Relaxed crystal structures

AuThN (I41/amd), relaxed in r2SCAN:
{"group": "I4_1/amd", "origin": 1, "cell": {"a": 4.05, "c": 31.294}, "sites": [["Th", "8e", 0, 0, 0.2127], ["N", "4a", 0, 0, 0], ["N", "4b", 0, 0, 0.5], ["Au", "8e", 0, 0, 0.3448]]}

ThSbN (I41/amd), relaxed in r2SCAN:
{"group": "I4_1/amd", "origin": 1, "cell": {"a": 4.18, "c": 31.856}, "sites": [["Th", "8e", 0, 0, 0.2148], ["N", "4a", 0, 0, 0], ["N", "4b", 0, 0, 0.5], ["Sb", "8e", 0, 0, 0.3448]]}

PtThO (I41/amd), relaxed in r2SCAN:
{"group": "I4_1/amd", "origin": 1, "cell": {"a": 3.852, "c": 30.233}, "sites": [["Th", "8e", 0, 0, 0.2037], ["O", "4a", 0, 0, 0], ["O", "4b", 0, 0, 0.5], ["Pt", "8e", 0, 0, 0.3448]]}

ThCl2F2 (I41/amd), relaxed in r2SCAN:
{"group": "I4_1/amd", "origin": 1, "cell": {"a": 5.387, "c": 15.136}, "sites": [["Th", "4a", 0, 0, 0], ["F", "8c", 0, 0.25, 0.125], ["Cl", "8e", 0, 0, 0.3048]]}
